Relaxed point defects in Zr2V2C3 (C2/m)

Each is one defect in a periodic cell, named by the atoms that it adds and removes. Nearby atoms may have rearranged, and its site needn't be the most stable one. Unless it was free, the lattice is the bulk crystal's, which may come from another functional.

Sb in place of one C atom (C26SbV18Zr18), relaxed in r2SCAN:
63
Lattice="0 -9.5253 0 -7.1479 4.7627 5.0553 -9.2096 0 -4.9809" pbc="T T T"
C -6.906 -7.896 -3.727
C -6.918 -4.763 -3.699
C -6.906 -1.63 -3.727
V -8.112 0 -3.52
V -8.133 -6.331 -3.313
V -8.133 -3.195 -3.313
V -6.314 -7.61 -1.769
V -6.314 -1.915 -1.769
V -6.489 -4.763 -1.691
V -12.009 -6.341 -1.648
V -12.009 -3.185 -1.648
V -11.987 0 -1.649
C -7.75 -6.303 -1.301
C -13.232 -4.763 -1.285
C -7.75 -3.222 -1.301
C -13.208 -1.586 -1.282
C -13.208 1.586 -1.282
Sb -7.618 0 -1.183
Zr -3.93 -6.328 -0.77
Zr -9.408 -4.763 -0.77
Zr -3.93 -3.197 -0.77
Zr -14.88 -3.149 -0.821
Zr -14.872 0 -0.778
Zr -3.979 0 -0.781
Zr -14.88 3.149 -0.821
Zr -9.553 -1.72 -0.722
Zr -9.553 1.72 -0.722
C -5.427 -7.898 0.046
C -0.011 -6.346 -0.006
C -5.444 -4.763 0.037
C -0.011 -3.179 -0.006
C -5.427 -1.627 0.046
C -10.903 0 0.042
C -10.95 -6.318 0.071
C -10.95 -3.207 0.071
Zr -1.493 -7.94 0.817
Zr -1.492 -4.763 0.835
Zr -12.412 -1.565 0.842
Zr -1.493 -1.585 0.817
Zr -12.412 1.565 0.842
Zr -6.961 -6.342 0.854
Zr -12.422 -4.763 0.853
Zr -6.961 -3.183 0.854
Zr -6.837 0 1.269
C -3.133 0 1.342
C -3.13 -6.345 1.357
C -8.643 -4.763 1.373
C -3.13 -3.18 1.357
C -8.626 -1.601 1.393
C -8.626 1.601 1.393
V -4.369 -4.763 1.72
V -4.35 -1.584 1.723
V -4.35 1.584 1.723
V -9.88 -3.185 1.79
V -9.846 0 1.757
V -9.88 3.185 1.79
V -8.271 -4.763 3.336
V -8.251 -1.595 3.377
V -8.251 1.595 3.377
C -9.468 -3.181 3.765
C -9.45 0 3.754
C -9.468 3.181 3.765
C -7.165 -4.763 4.971
